Relaxed crystal structures

La2Lu4O9 (C2/m), relaxed in r2SCAN:
{"group": "C2/m", "cell": {"a": 14.301, "b": 3.476, "c": 8.766, "beta": 101.48}, "sites": [["Lu", "4i", 0.131, 0.5, 0.4917], ["La", "4i", 0.1893, 0.5, 0.144], ["Lu", "4i", 0.4688, 0.5, 0.1895], ["O", "4i", 0.1204, 0, 0.2941], ["O", "4i", 0.3307, 0.5, 0.0431], ["O", "4i", 0.297, 0.5, 0.3906], ["O", "4i", 0.4669, 0, 0.3409], ["O", "2b", 0, 0.5, 0]]}

LaLu3O6 (Pmc21), relaxed in r2SCAN:
{"group": "Pmc2_1", "cell": {"a": 8.267, "b": 5.675, "c": 5.911}, "sites": [["La", "2a", 0, 0.732, 0.05], ["Lu", "2b", 0.5, 0.7546, 0.9497], ["Lu", "4c", 0.2592, 0.2495, -0.0038], ["O", "2a", 0, 0.8631, 0.453], ["O", "2b", 0.5, 0.5993, 0.5841], ["O", "4c", 0.1914, 0.4356, 0.3065], ["O", "4c", 0.328, 0.0726, 0.6757]]}

La3Lu5O12 (Pm), relaxed in r2SCAN:
{"group": "Pm", "cell": {"a": 5.961, "b": 8.333, "c": 5.738, "beta": 89.93}, "sites": [["La", "1a", 0.05, 0, 0.734], ["La", "1a", 0.5619, 0, 0.263], ["Lu", "1b", 0.9499, 0.5, 0.772], ["La", "1b", 0.459, 0.5, 0.236], ["Lu", "2c", 1.0069, 0.2566, 0.2489], ["Lu", "2c", 0.5044, 0.2545, 0.7433], ["O", "1a", 0.4546, 0, 0.8594], ["O", "1a", 0.9625, 0, 0.1292], ["O", "1b", 0.5876, 0.5, 0.6231], ["O", "1b", 0.0581, 0.5, 0.4049], ["O", "2c", 0.3205, 0.1955, 0.4251], ["O", "2c", 0.8053, 0.181, 0.5454], ["O", "2c", 0.7115, 0.3226, 0.0412], ["O", "2c", 0.1885, 0.3255, 0.9256]]}

LaLu3O6 (P21/m), relaxed in r2SCAN:
{"group": "P2_1/m", "cell": {"a": 9.097, "b": 3.387, "c": 9.254, "beta": 107.55}, "sites": [["La", "2e", 0.5615, 0.25, 0.1963], ["Lu", "2e", 0.9579, 0.25, 0.3307], ["Lu", "2e", 0.6685, 0.25, 0.5907], ["Lu", "2e", 0.1748, 0.25, 0.0105], ["O", "2e", 0.4243, 0.25, 0.5904], ["O", "2e", 0.292, 0.25, 0.2589], ["O", "2e", -0.0338, 0.25, 0.0994], ["O", "2e", 0.8964, 0.25, 0.5546], ["O", "2e", 0.2136, 0.25, 0.7702], ["O", "2e", 0.6219, 0.25, 0.9565]]}

LaLu3O6 (P21/m), relaxed in r2SCAN:
{"group": "P2_1/m", "cell": {"a": 5.916, "b": 8.288, "c": 5.676, "beta": 89.6}, "sites": [["La", "2e", 0.054, 0.25, 0.9889], ["Lu", "2e", 0.5475, 0.25, 0.5142], ["Lu", "2c", 0, 0, 0.5], ["Lu", "2b", 0.5, 0, 0], ["O", "2e", 0.45, 0.25, 0.151], ["O", "2e", 0.9157, 0.25, 0.3874], ["O", "4f", 0.318, 0.0768, 0.6805], ["O", "4f", 0.8119, 0.0603, 0.8173]]}

La2Hf5O13 (P1), relaxed in r2SCAN:
{"group": "P1", "cell": {"a": 6.306, "b": 6.51, "c": 6.429, "alpha": 101.52, "beta": 99.87, "gamma": 98.53}, "sites": [["Hf", "1a", 0.985, 0.985, 0.985], ["Hf", "1a", 0.1412, 0.2756, 0.5975], ["Hf", "1a", 0.2829, 0.6055, 0.143], ["Hf", "1a", 0.6154, 0.1343, 0.2854], ["Hf", "1a", 0.8532, 0.667, 0.4373], ["La", "1a", 0.7039, 0.4217, 0.8727], ["La", "1a", 0.4176, 0.8518, 0.6933], ["O", "1a", 0.9534, 0.1063, 0.2959], ["O", "1a", 0.0802, 0.2984, 0.9416], ["O", "1a", 0.3024, 0.9286, 0.0744], ["O", "1a", 0.5625, 0.4329, 0.2201], ["O", "1a", 0.4276, 0.1864, 0.5403], ["O", "1a", 0.1794, 0.5477, 0.426], ["O", "1a", 0.7697, 0.7403, 0.7441], ["O", "1a", 0.3577, 0.5434, 0.8383], ["O", "1a", 0.5854, 0.8257, 0.3557], ["O", "1a", 0.8373, 0.3798, 0.5458], ["O", "1a", 0.0666, 0.9571, 0.6432], ["O", "1a", 0.9619, 0.6952, 0.1399], ["O", "1a", 0.676, 0.0871, 0.9717]]}

La2Hf4O11 (Cm), relaxed in r2SCAN:
{"group": "Cm", "cell": {"a": 6.429, "b": 11.067, "c": 6.461, "beta": 109.28}, "sites": [["Hf", "4b", 0.868, 0.1819, 0.13], ["Hf", "2a", 0.8787, 0, 0.5957], ["Hf", "2a", 0.4132, 0, 0.1328], ["La", "4b", 0.8819, 0.3363, 0.6339], ["O", "2a", 0.2134, 0, 0.7926], ["O", "2a", 0.7876, 0, 0.2133], ["O", "4b", 0.2179, 0.1441, 0.2027], ["O", "4b", 0.8022, 0.1367, 0.8006], ["O", "4b", 0.0179, 0.3344, 0.0339], ["O", "2a", 0.5368, 0, 0.4718], ["O", "4b", 0.979, 0.1659, 0.4773]]}

La2Hf4O11 (C2), relaxed in r2SCAN:
{"group": "C2", "cell": {"a": 11.685, "b": 5.294, "c": 7.372, "beta": 106.77}, "sites": [["Hf", "4c", 0.0002, 0.74, 0.7437], ["Hf", "4c", 0.1782, 0.2921, 0.079], ["La", "4c", 0.1638, 0.2521, 0.5826], ["O", "2a", 0, 0.5032, 0], ["O", "4c", 0.1179, 0.0155, 0.235], ["O", "4c", 0.165, 0.5084, 0.3136], ["O", "4c", 0.8514, 0.0088, 0.1365], ["O", "4c", 0.832, 0.5391, 0.159], ["O", "2b", 0, 0.9712, 0.5], ["O", "2b", 0, 0.5267, 0.5]]}
